Relaxed structures from a DFT study of an O vacancy near the interface of Hf0.5Zr0.5O2/SiO2 on Si(001)

They can include metastable forms and reference structures, such as a clean host or a free molecule. Learned potentials proposed many of the starting structures, and made any amorphous part.

A periodic cell (H4Hf17O129Si122Zr16), relaxed in r2SCAN:
288
Lattice="10.8885 0 0 0 10.8885 0 1.0861 -0.355 38.0228" pbc="T T T"
O 8.311 8.182 0.113
O 2.842 2.76 0.156
Si 9.494 9.299 0.209
Si 4.004 3.902 0.313
Si 1.569 1.776 0.436
Si 7.173 7.04 0.354
Si 1.976 7.056 0.37
Si 4.063 9.417 0.389
Si 7.49 1.849 0.597
Si 9.17 3.614 0.604
Si 0.223 8.167 1.535
Si 2.804 0.082 1.604
Si 8.493 0.047 1.679
Si 5.652 2.827 1.672
Si 8.262 5.45 1.715
Si 3.004 5.498 1.74
Si 5.626 8.23 1.682
Si 0.085 2.811 1.869
Si 4.25 1.407 2.972
Si 9.743 6.823 2.968
Si 1.513 9.559 2.989
Si 7.027 9.601 3.005
Si 1.542 4.194 3.088
Si 6.918 4.169 3.136
Si 4.343 6.852 3.106
Si 9.768 1.324 3.185
Si 5.622 0.053 4.361
Si 2.912 2.767 4.38
Si 8.333 2.751 4.42
Si 0.18 5.53 4.431
Si 2.906 8.226 4.373
Si 8.382 8.2 4.351
Si 0.241 -0.022 4.487
Si 5.633 5.513 4.524
Si 1.592 1.399 5.789
Si 6.967 1.399 5.762
Si 4.242 4.116 5.793
Si 9.717 4.122 5.771
Si 1.552 6.88 5.767
Si 7.045 6.873 5.801
Si 9.717 9.527 5.785
Si 4.278 9.576 5.755
Si 8.346 0.031 7.103
Si 5.625 2.76 7.131
Si 11.088 2.758 7.13
Si 2.893 5.502 7.125
Si 5.649 8.223 7.137
Si 2.942 0.046 7.157
Si 8.378 5.48 7.161
Si 11.081 8.191 7.157
Si 4.304 1.409 8.524
Si 9.703 1.388 8.474
Si 1.55 4.143 8.491
Si 6.987 4.109 8.498
Si 4.279 6.836 8.488
Si 9.735 6.835 8.536
Si 1.559 9.556 8.498
Si 7.016 9.579 8.503
Si 11.044 0.006 9.831
Si 2.943 2.811 9.84
Si 5.682 0.052 9.874
Si 8.336 2.733 9.855
Si 5.634 5.471 9.862
Si 11.086 5.468 9.889
Si 2.938 8.204 9.859
Si 8.356 8.205 9.879
Si 1.55 1.405 11.079
Si 9.674 4.106 11.205
Si 1.574 6.844 11.226
Si 6.978 6.839 11.227
Si 4.342 9.558 11.204
Si 7.017 1.384 11.295
Si 4.306 4.129 11.279
Si 9.695 9.561 11.273
Si 2.953 0.106 12.41
Si 11.052 2.677 12.447
Si 2.954 5.536 12.617
Si 8.326 5.481 12.586
Si 5.671 8.202 12.642
Si 11.098 8.196 12.589
Si 8.32 -0.016 12.708
Si 5.667 2.752 12.668
Si 1.523 4.059 13.729
Si 1.658 9.627 13.761
Si 4.269 1.328 13.939
Si 9.777 1.343 13.946
Si 9.723 6.833 13.944
Si 7.003 4.138 14.048
Si 4.247 6.935 14.063
Si 6.995 9.501 14.17
Si 2.62 2.532 15.083
Si 10.929 5.202 15.088
Si 0.551 0.2 15.187
Si 8.72 2.985 15.211
Si 3.271 8.789 15.234
Si 5.84 5.782 15.336
Si 5.084 10.419 15.253
Si 8.235 7.863 15.479
O 1.559 1.41 15.628
O 9.836 4.104 15.697
O 7.049 6.785 15.784
H 0.833 5.834 16.166
O 3.067 3.332 16.426
O 8.174 2.207 16.543
O 11.2 10.267 16.592
H 5.354 -0.032 16.653
O 5.108 5.428 16.75
O 2.483 8.661 16.7
O 8.909 8.11 16.966
Si 1.285 9.374 17.559
O 6.48 3.578 17.921
Si 7.861 2.738 18.041
Si 2.594 3.385 17.974
O 10.035 5.926 17.997
O 1.069 3.983 18.078
Si 5.309 4.668 18.154
Si 9.786 7.516 18.209
O 11.222 8.26 18.245
O 9.23 3.489 18.527
O 2.676 1.904 18.594
O 3.824 4.217 18.66
Si 10.509 4.51 18.652
O 1.98 10.263 18.718
O 7.451 1.532 19.009
O 5.928 5.593 19.331
Si 2.083 0.761 19.556
O 9.003 7.74 19.642
O 0.581 1.264 19.935
O 6.663 10.096 20.002
O 10.754 4.767 20.223
Si 7.54 0.562 20.287
O 9.134 0.25 20.448
Si 6.393 5.213 20.839
O 2.957 0.587 20.901
Si 10.39 1.019 21.087
O 7.849 4.571 21.091
Si 9.224 8.005 21.234
Hf 6.024 8.817 21.337
O 5.321 4.157 21.488
O 6.387 6.684 21.544
O 10.425 8.951 21.55
O 7.107 1.22 21.688
O 3.298 5.743 21.716
Zr 9.748 4.469 21.839
O 10.036 2.407 21.917
O 4.175 8.233 21.952
O 9.364 6.611 22.112
O 7.891 8.604 22.058
O 2.881 3.134 22.21
O 1.58 7.666 22.19
Si 3.928 4.35 22.252
O 11.018 0.268 22.385
Si 3.049 7.166 22.422
O 5.428 10.286 22.606
Hf 3.179 1.037 22.817
Zr 0.707 9.209 23.149
O 11.326 4.78 23.184
O 2.591 9.964 23.311
Zr 7.615 6.644 23.383
Hf 6.605 0.863 23.582
O 4.925 1.957 23.612
O 1.614 1.801 23.777
O 3.87 4.571 23.914
O 6.493 5.013 23.884
Hf 10.451 1.527 23.992
O 8.885 4.867 23.973
O 8.435 1.967 24.059
O 3.368 7.167 24.092
O 5.905 7.61 24.111
Hf 1.87 3.81 24.224
Zr 4.465 9.187 24.156
O 11.502 7.806 24.714
Zr 10.452 6.007 24.794
O 10.646 10.626 24.824
O 8.747 7.455 24.865
O 6.284 10.152 24.928
Hf 5.064 5.923 25.048
O 3.754 0.327 25.088
Zr 7.548 3.613 25.105
O 10.999 3.057 25.318
O 1.416 5.45 25.512
O 6.596 1.681 25.596
Zr 4.557 2.225 25.789
O 2.704 3.007 25.978
O 5.612 4.027 25.997
Hf 2.182 7.289 26.058
O 3.728 8.743 26.051
O 6.725 6.271 26.398
O 3.797 6.014 26.588
O 8.64 9.734 26.639
O 9.795 5.957 26.672
Zr 6.837 10.636 26.823
Hf 8.319 7.574 26.873
O 1.291 9.094 26.908
Hf 10.547 10.428 26.885
Zr 3.057 10.459 26.933
O 1.475 0.774 26.96
O 8 3.728 27.019
O 9.932 1.452 27.177
Hf 0.906 2.699 27.212
O 4.713 0.889 27.41
O 6.484 8.81 27.642
Zr 6.505 4.924 27.985
O 1.886 6.797 28.077
O 10.002 7.887 28.114
O 7.262 1.134 28.277
O 10.395 3.893 28.307
Hf 8.868 2.487 28.535
O 4.888 3.649 28.509
O 2.213 3.697 28.452
Zr 3.384 5.406 28.577
O 8.053 6.166 28.631
Hf 9.991 5.852 28.82
O 2.965 9.566 28.826
O 5.209 6.41 28.963
Zr 0.927 8.49 29.003
O 10.73 10.28 28.951
Zr 5.566 1.827 29.318
O 11.715 1.787 29.547
O 7.271 3.462 29.529
Hf 5.747 8.391 29.503
O 5.378 10.498 29.778
O 3.665 1.449 29.983
O 11.162 6.901 30.213
Hf 2.273 2.877 30.319
O 9.187 1.787 30.408
O 7.422 8.317 30.399
O 2.914 5.088 30.491
Hf 3.463 10.294 30.605
Zr 10.773 0.414 30.787
O 9.448 4.709 30.796
O 1.453 9.314 30.895
O 4.425 8.504 31.056
O 9.837 9.084 31.279
O 5.724 2.675 31.366
Zr 7.812 3.309 31.568
O 0.916 3.729 31.674
Si 8.312 8.699 31.678
O 1.946 0.863 31.764
Si 10.458 4.554 32.026
Hf 11.373 7.938 32.099
O 3.35 3.377 32.228
O 2.488 7.18 32.402
O 7.669 9.985 32.413
O 7.255 4.962 32.525
Zr 2.301 5.161 32.491
O 9.96 0.486 32.646
O 8.422 7.363 32.604
Si 4.746 2.705 32.671
O 11.13 5.882 32.689
O 7.652 1.752 32.771
O 3.272 9.901 32.894
Si 8.418 0.376 33.114
Si 2.775 0.537 33.145
O 4.268 1.209 33.089
Hf 4.123 8.077 33.129
O 9.717 3.638 33.166
O 5.864 7.111 33.273
Si 7.312 6.359 33.352
O 11.195 8.761 33.895
O 5.324 3.485 33.976
O 2.662 5.26 34.429
O 1.927 0.809 34.46
O 8.152 0.15 34.709
Si 9.961 3.499 34.824
O 3.506 7.662 34.961
O 11.489 2.941 35.148
O 8.75 2.599 35.371
O 9.686 4.992 35.367
Si 8.555 6.2 35.416
O 9.373 7.597 35.355
Si 10.87 8.21 35.381
O 3.423 2.636 35.476
Si 5.039 2.932 35.494
Si 2.537 6.476 35.502
O 6.137 1.717 35.636
Si 1.919 2.006 35.56
Si 7.735 1.358 35.691
O 11.905 7.003 35.657
O 5.38 3.929 36.742
O 10.969 9.257 36.653
O 7.815 6.135 36.885
O 1.814 1.326 37.028
O 2.847 5.894 36.987
O 8.08 0.88 37.182
H 5.773 9.632 37.188
H 10.75 3.642 37.289
O 4.071 7.912 37.958

A periodic cell (H4Hf17O129Si122Zr16, charge +2), relaxed in r2SCAN:
288
Lattice="10.8885 0 0 0 10.8885 0 1.0861 -0.355 38.0228" pbc="T T T"
O 2.811 2.744 0.183
O 8.261 8.113 0.167
Si 9.42 9.25 0.199
Si 3.997 3.859 0.271
Si 1.965 7.035 0.347
Si 7.117 6.973 0.333
Si 1.541 1.745 0.381
Si 4.058 9.398 0.374
Si 7.484 1.787 0.515
Si 9.148 3.579 0.546
Si 0.195 8.137 1.529
Si 2.781 0.057 1.592
Si 5.644 2.765 1.638
Si 8.452 0.01 1.688
Si 8.237 5.392 1.702
Si 2.99 5.462 1.728
Si 5.598 8.192 1.689
Si 10.939 2.773 1.838
Si 4.23 1.373 2.946
Si 9.717 6.78 2.936
Si 1.519 4.153 3.047
Si 1.485 9.531 2.966
Si 6.997 9.561 2.998
Si 6.894 4.112 3.11
Si 4.313 6.816 3.095
Si 9.742 1.293 3.166
Si 8.363 8.159 4.349
Si 5.596 0.021 4.362
Si 2.893 2.735 4.37
Si 8.312 2.716 4.423
Si 0.156 5.489 4.415
Si 2.876 8.197 4.372
Si 5.612 5.467 4.511
Si 0.219 10.837 4.479
Si 1.525 6.842 5.749
Si 4.253 9.545 5.743
Si 1.569 1.368 5.772
Si 6.945 1.362 5.754
Si 4.221 4.083 5.779
Si 9.697 4.09 5.758
Si 7.021 6.832 5.782
Si 9.698 9.493 5.77
Si 8.328 -0.004 7.106
Si 5.605 2.729 7.134
Si 11.07 2.728 7.132
Si 2.873 5.471 7.125
Si 5.629 8.19 7.133
Si 2.921 0.018 7.159
Si 8.358 5.449 7.162
Si 11.06 8.159 7.156
Si 4.283 1.379 8.517
Si 9.684 1.359 8.466
Si 1.532 4.114 8.486
Si 6.969 4.08 8.491
Si 4.262 6.808 8.479
Si 9.713 6.808 8.528
Si 1.54 9.526 8.488
Si 6.995 9.544 8.496
Si 11.027 -0.021 9.836
Si 2.925 2.784 9.85
Si 5.665 0.025 9.88
Si 8.32 2.705 9.865
Si 5.618 5.446 9.87
Si 11.07 5.445 9.894
Si 2.922 8.18 9.864
Si 8.338 8.175 9.889
Si 1.535 1.374 11.079
Si 9.66 4.084 11.203
Si 1.561 6.822 11.221
Si 6.962 6.812 11.23
Si 4.33 9.529 11.201
Si 7.001 1.357 11.296
Si 4.292 4.104 11.28
Si 9.679 9.537 11.271
Si 2.939 0.082 12.43
Si 11.041 2.654 12.465
Si 2.942 5.519 12.624
Si 8.313 5.454 12.609
Si 11.085 8.173 12.598
Si 8.307 -0.04 12.718
Si 5.656 2.732 12.682
Si 5.66 8.182 12.658
Si 1.511 4.048 13.727
Si 1.646 9.598 13.766
Si 4.26 1.309 13.946
Si 9.765 1.317 13.947
Si 9.715 6.812 13.947
Si 6.99 4.113 14.061
Si 4.229 6.922 14.064
Si 6.984 9.482 14.176
Si 2.611 2.53 15.103
Si 10.927 5.188 15.111
Si 0.542 0.18 15.212
Si 8.712 2.955 15.246
Si 3.26 8.778 15.262
Si 5.083 10.412 15.272
Si 5.825 5.769 15.362
Si 8.238 7.847 15.503
O 1.546 1.401 15.606
O 9.832 4.082 15.678
O 7.049 6.767 15.761
H 0.838 5.822 16.177
O 3.055 3.336 16.427
O 8.18 2.176 16.565
O 11.203 10.248 16.601
H 5.368 -0.037 16.666
O 2.479 8.655 16.713
O 5.079 5.445 16.759
O 8.913 8.102 16.969
Si 1.286 9.367 17.596
O 6.492 3.606 17.852
Si 2.59 3.385 17.992
O 10.03 5.92 17.977
Si 7.853 2.747 18.063
O 1.067 3.989 18.067
Si 5.314 4.672 18.167
Si 9.784 7.504 18.232
O 11.224 8.243 18.247
O 9.234 3.49 18.514
O 2.67 1.894 18.575
O 3.832 4.208 18.659
Si 10.51 4.515 18.668
O 1.984 10.267 18.729
O 7.399 1.571 19.038
O 5.95 5.595 19.323
Si 2.086 0.77 19.576
O 9 7.747 19.644
O 0.585 1.274 19.934
O 6.653 10.119 20.018
O 10.764 4.79 20.222
Si 7.527 0.584 20.31
O 9.13 0.296 20.421
Si 6.415 5.243 20.845
O 2.97 0.606 20.906
Si 10.384 1.047 21.087
O 7.869 4.595 21.077
Si 9.236 8.037 21.239
Hf 6.023 8.85 21.376
O 5.335 4.191 21.479
O 6.41 6.721 21.526
O 10.448 8.979 21.517
O 7.113 1.233 21.715
O 3.306 5.779 21.71
O 10.045 2.442 21.908
Zr 9.762 4.501 21.859
O 4.17 8.266 21.928
O 9.378 6.642 22.108
O 7.911 8.641 22.067
O 2.912 3.158 22.206
Si 3.942 4.388 22.246
O 1.581 7.69 22.201
O 10.997 0.292 22.385
Si 3.055 7.201 22.423
O 5.41 10.327 22.638
Hf 3.206 1.065 22.829
Zr 0.713 9.241 23.147
O 11.349 4.813 23.18
O 2.596 9.996 23.321
Zr 7.634 6.688 23.388
Hf 6.617 0.879 23.616
O 4.94 1.98 23.652
O 1.627 1.827 23.758
O 3.882 4.62 23.901
O 6.508 5.054 23.856
Hf 10.466 1.564 23.996
O 8.905 4.899 23.968
O 8.447 2 24.053
O 3.379 7.22 24.096
O 5.912 7.655 24.086
Hf 1.894 3.837 24.219
Zr 4.458 9.229 24.191
O 11.519 7.85 24.727
O 10.665 -0.231 24.818
Zr 10.478 6.039 24.797
O 8.777 7.489 24.855
Hf 5.076 5.957 25.028
O 6.287 10.169 24.956
O 3.753 0.342 25.131
Zr 7.557 3.644 25.076
O 11.031 3.093 25.308
O 1.442 5.486 25.513
O 6.624 1.699 25.618
Zr 4.586 2.234 25.831
O 2.737 3.029 25.96
O 5.632 4.057 25.969
Hf 2.189 7.328 26.07
O 3.748 8.769 26.103
O 6.749 6.295 26.363
O 3.813 6.049 26.575
O 8.667 9.764 26.613
O 9.835 6.008 26.676
Zr 6.858 -0.247 26.847
O 1.504 0.798 26.949
Hf 8.343 7.601 26.862
O 1.303 9.132 26.948
Hf 10.566 10.462 26.863
O 8.035 3.759 26.986
Zr 3.067 10.478 26.989
O 9.976 1.491 27.147
Hf 0.956 2.736 27.208
O 4.764 0.867 27.434
O 6.57 8.79 27.664
Zr 6.53 4.936 27.938
O 1.919 6.863 28.106
O 9.996 7.928 28.139
O 7.332 1.143 28.281
O 10.437 3.937 28.285
O 2.283 3.755 28.409
Hf 8.915 2.53 28.492
O 4.943 3.611 28.454
Zr 3.38 5.472 28.556
O 8.061 6.178 28.606
Hf 9.998 5.878 28.834
O 5.236 6.388 28.935
O 2.85 9.659 28.964
O 10.644 10.339 28.965
Zr 0.875 8.525 29.057
Zr 5.651 1.881 29.288
O 0.949 1.863 29.446
O 7.316 3.493 29.505
Hf 5.812 8.307 29.497
O 5.452 10.435 29.753
O 3.78 1.473 29.996
O 11.158 6.927 30.215
Hf 2.401 2.931 30.283
O 9.291 1.914 30.389
O 2.993 5.066 30.479
O 7.402 8.107 30.501
Hf 3.651 10.321 30.626
Zr 10.921 0.512 30.688
O 9.539 4.722 30.798
O 1.012 9.379 30.982
O 4.493 8.448 31.06
O 5.837 2.611 31.356
Zr 7.918 3.306 31.521
O 2.021 0.861 31.7
O 1.038 3.697 31.67
Si 10.572 4.518 32.005
Si 7.824 8.462 32.014
O 3.464 3.348 32.224
Hf 11.276 7.877 32.202
O 9.316 7.97 32.226
O 7.569 10.037 32.249
O 7.282 4.992 32.448
O 2.486 7.171 32.365
O 9.96 0.212 32.454
Zr 2.455 5.145 32.532
Si 4.834 2.621 32.635
O 7.794 1.753 32.744
O 11.233 5.809 32.715
O 3.267 9.835 32.829
Si 8.443 0.302 32.989
O 4.315 1.127 33.037
O 6.763 7.705 33.028
Si 2.801 0.474 33.093
O 9.789 3.577 33.113
Hf 4.126 7.927 33.11
O 5.004 6.078 33.345
Si 6.657 6.075 33.462
O 5.44 3.344 33.968
O 11.298 8.707 34.015
O 1.938 0.806 34.392
O 2.464 5.214 34.505
O 8.201 0.056 34.603
Si 9.949 3.456 34.767
O 3.352 7.673 34.956
O 11.485 2.926 35.149
O 8.79 2.495 35.334
O 9.523 4.926 35.297
Si 8.378 6.123 35.348
O 9.251 7.503 35.251
Si 10.764 8.122 35.399
Si 1.929 1.989 35.496
O 3.464 2.571 35.459
Si 5.089 2.812 35.464
Si 2.417 6.469 35.518
Si 7.785 1.243 35.608
O 6.176 1.591 35.65
O 11.778 6.938 35.845
O 5.417 3.828 36.716
O 10.797 9.217 36.653
O 7.736 6.093 36.885
O 1.814 1.302 36.977
O 2.843 5.874 36.99
O 8.139 0.762 37.116
H 5.776 9.609 37.178
H 10.747 3.65 37.254
O 4.059 7.896 37.978

A periodic cell (H4Hf17O129Si122Zr16, charge +1, net moment 1 μB), relaxed in r2SCAN:
288
Lattice="10.8885 0 0 0 10.8885 0 1.0861 -0.355 38.0228" pbc="T T T"
O 2.975 2.647 0.215
Si 9.607 9.125 0.243
Si 4.13 3.797 0.318
Si 2.122 6.981 0.326
Si 4.223 9.342 0.448
Si 1.734 1.63 0.5
Si 7.201 6.811 0.643
Si 7.569 1.675 0.675
Si 9.269 3.404 0.776
Si 0.36 8.036 1.555
Si 5.749 2.702 1.724
Si 3.094 5.386 1.72
Si 8.533 10.712 1.728
Si 2.942 10.848 1.687
Si 5.731 8.17 1.819
Si 8.383 5.248 1.897
Si 0.222 2.617 1.959
Si 4.358 1.3 3.044
Si 9.865 6.714 3.031
Si 1.624 9.428 3.036
Si 1.654 4.074 3.115
Si 4.426 6.699 3.144
Si 9.869 1.115 3.22
Si 7.13 9.478 3.157
Si 6.992 3.984 3.252
Si 3.008 2.656 4.431
Si 3.002 8.085 4.416
Si 8.496 8.059 4.441
Si 8.439 2.564 4.471
Si 0.292 5.394 4.473
Si 0.342 10.705 4.548
Si 5.704 10.836 4.451
Si 5.712 5.375 4.586
Si 1.678 1.278 5.822
Si 7.066 1.265 5.842
Si 9.81 3.981 5.796
Si 1.647 6.748 5.816
Si 4.357 9.445 5.806
Si 4.324 3.99 5.856
Si 7.128 6.736 5.855
Si 9.82 9.39 5.862
Si 0.287 2.631 7.167
Si 5.714 2.639 7.182
Si 8.466 5.337 7.193
Si 2.977 5.377 7.179
Si 0.289 8.051 7.212
Si 5.735 8.098 7.18
Si 3.021 10.813 7.194
Si 8.441 10.784 7.165
Si 9.789 1.27 8.516
Si 1.627 4.019 8.531
Si 7.07 3.989 8.538
Si 4.361 6.718 8.529
Si 1.641 9.437 8.536
Si 7.096 9.453 8.548
Si 4.383 1.288 8.556
Si 9.814 6.701 8.569
Si 5.759 -0.063 9.902
Si 8.414 2.612 9.887
Si 3.023 2.691 9.871
Si 11.161 5.344 9.923
Si 5.715 5.355 9.894
Si 3.018 8.091 9.89
Si 8.438 8.078 9.908
Si 11.126 10.774 9.865
Si 1.629 1.287 11.107
Si 9.742 3.99 11.23
Si 1.646 6.732 11.245
Si 4.412 9.453 11.226
Si 7.09 1.271 11.32
Si 4.382 4.016 11.303
Si 7.051 6.729 11.252
Si 9.771 9.444 11.297
Si 3.028 -0.005 12.441
Si 11.119 2.56 12.458
Si 3.027 5.43 12.627
Si 8.396 5.372 12.602
Si 5.737 8.102 12.649
Si 11.173 8.083 12.611
Si 5.74 2.642 12.69
Si 8.39 10.759 12.721
Si 1.586 3.955 13.72
Si 1.722 9.521 13.785
Si 4.343 1.226 13.963
Si 9.84 1.236 13.954
Si 9.788 6.726 13.954
Si 7.061 4.048 14.057
Si 4.301 6.853 14.059
Si 7.051 9.399 14.172
Si 2.677 2.434 15.076
Si 11.004 5.098 15.09
Si 0.608 0.1 15.201
Si 8.784 2.894 15.196
Si 5.884 5.703 15.325
Si 3.333 8.699 15.265
Si 5.155 10.318 15.277
Si 8.283 7.765 15.461
O 1.621 1.31 15.62
O 9.916 3.991 15.692
O 7.107 6.682 15.793
H 0.931 5.725 16.153
O 3.093 3.262 16.407
O 8.207 2.125 16.516
O 11.259 10.177 16.606
H 5.444 -0.138 16.674
O 5.078 5.39 16.708
O 2.554 8.588 16.734
O 8.967 8.062 16.927
Si 1.337 9.287 17.584
O 6.502 3.577 17.818
O 10.052 5.84 17.89
Si 7.849 2.695 17.987
Si 2.6 3.299 17.95
O 1.071 3.889 18.055
Si 5.293 4.613 18.1
Si 9.828 7.426 18.158
O 11.272 8.15 18.231
O 2.687 1.813 18.549
O 9.215 3.427 18.515
O 3.827 4.138 18.633
Si 10.509 4.442 18.596
O 1.996 10.179 18.76
O 7.355 1.51 18.936
O 5.888 5.544 19.283
Si 2.088 0.709 19.555
O 9.02 7.614 19.576
O 0.583 1.231 19.896
O 6.631 10.041 19.881
O 9.128 0.207 20.243
Si 7.523 0.494 20.164
O 10.728 4.764 20.157
Si 6.303 5.206 20.804
O 2.935 0.598 20.913
Si 10.324 0.991 20.977
O 7.777 4.642 21.112
Si 9.239 7.962 21.149
Hf 5.967 8.809 21.247
O 10.437 8.93 21.403
O 5.28 4.135 21.491
O 6.246 6.679 21.496
O 7.168 1.139 21.588
O 9.936 2.383 21.787
Zr 9.701 4.43 21.752
O 3.303 5.725 21.811
O 4.106 8.247 21.941
O 7.863 8.538 21.912
O 9.409 6.612 22.1
O 2.804 3.179 22.226
O 1.521 7.612 22.217
O 10.85 0.246 22.324
Si 3.922 4.323 22.321
Si 3.009 7.165 22.442
O 5.437 10.26 22.502
Hf 3.114 1.111 22.841
Zr 0.658 9.252 23.05
O 11.26 4.741 23.074
Zr 7.546 6.625 23.243
O 2.522 9.984 23.257
O 4.961 2.004 23.358
Hf 6.573 0.89 23.457
O 1.439 1.8 23.7
Hf 10.324 1.53 23.914
O 8.813 4.889 23.88
O 6.409 5.079 23.943
O 8.342 2.039 23.966
O 3.892 4.49 24.011
O 3.334 7.182 24.109
O 5.862 7.636 24.068
Zr 4.417 9.23 24.066
Hf 1.792 3.773 24.191
Zr 10.458 6.085 24.516
O 8.674 7.494 24.682
O 11.409 7.934 24.657
O 6.165 10.23 24.836
O 10.457 10.628 24.765
O 3.675 0.48 24.946
Zr 7.478 3.66 25.039
Hf 5.005 6.039 25.102
O 10.861 3.089 25.252
O 1.384 5.561 25.332
O 6.465 1.804 25.469
Zr 4.398 2.454 25.473
O 3.572 8.899 25.934
O 2.517 3.094 26.008
Hf 2.05 7.428 26
O 5.57 4.214 26.13
O 9.822 6.086 26.441
O 6.562 6.571 26.515
O 8.359 9.757 26.606
Zr 6.601 -0.047 26.715
O 3.748 6.288 26.71
Hf 8.35 7.618 26.663
Zr 2.983 -0.243 26.819
Hf 10.345 10.371 26.789
O 1.286 0.799 26.857
O 7.954 3.895 26.946
O 1.24 9.205 26.867
O 9.755 1.453 27.089
Hf 11.645 2.703 27.122
O 4.575 1.109 27.335
O 5.836 9.266 27.682
O 10.011 8.164 27.788
Zr 6.537 5.075 27.967
O 1.489 6.756 27.953
O 7.102 1.284 28.201
O 10.289 4.007 28.259
Hf 8.751 2.566 28.406
O 2.061 3.724 28.367
Zr 3.113 5.343 28.433
Hf 10.187 6.034 28.487
O 8.217 6.289 28.472
O 4.777 4.097 28.658
O 2.691 9.902 28.818
O 10.503 10.395 28.897
Zr 11.71 8.694 28.96
Zr 5.414 2.027 29.209
O 7.174 3.568 29.395
O 11.564 1.968 29.465
Hf 5.774 8.886 29.581
O 5.688 6.654 29.765
O 5.244 -0.016 29.945
O 3.483 1.732 29.859
O 10.904 7.188 30.108
O 9.022 1.894 30.292
O 2.479 5.245 30.309
O 7.575 9.082 30.292
Hf 2.077 3.076 30.357
Hf 3.296 -0.269 30.539
Zr 10.685 0.567 30.606
O 4.151 8.76 30.803
O 0.966 9.565 30.895
O 5.72 2.548 31.309
O 9.385 4.563 31.253
Zr 7.765 3.327 31.404
Si 5.838 6.304 31.387
O 1.813 1.085 31.715
O 6.75 5.076 31.754
Si 7.683 8.75 31.88
O 3.459 3.628 32.016
O 0.944 3.8 31.958
O 6.332 7.761 32.133
Hf 11.046 8.07 32.119
O 4.399 6.256 32.163
O 9.056 8.047 32.23
O 9.744 0.123 32.319
Si 10.488 4.611 32.391
Zr 2.397 5.432 32.415
O 2.208 7.506 32.381
Si 4.721 2.806 32.572
O 11.144 6.06 32.693
O 3.118 10.059 32.735
O 7.336 10.09 32.733
O 7.846 1.918 32.81
Hf 3.965 8.197 32.844
O 4.103 1.371 33.02
Si 8.373 0.423 33.112
Si 2.637 0.677 33.089
O 9.938 3.945 33.756
O 5.364 3.486 33.918
O 11.193 9.039 33.906
O 2.57 5.344 34.388
O 1.873 0.884 34.465
O 8.517 0.375 34.732
O 3.761 7.648 34.761
Si 10.242 3.645 35.314
O 9.574 7.548 35.331
Si 11.007 8.403 35.339
Si 5.195 2.914 35.449
Si 2.701 6.584 35.409
O 3.604 2.522 35.531
O 11.722 2.977 35.519
O 6.376 1.782 35.57
Si 2.093 1.943 35.68
O 1.277 7.331 35.663
Si 7.971 1.473 35.775
O 8.956 2.782 35.788
O 10.201 5.093 36.09
Si 9.366 6.413 36.421
O 10.924 9.301 36.73
O 5.488 3.864 36.758
O 2.995 5.949 36.885
O 2.041 1.114 37.076
O 7.923 6.036 37.08
O 8.16 0.801 37.227
H 5.974 9.565 37.275
H 10.939 3.409 37.511
O 9.716 7.304 37.928
O 4.242 7.841 37.996
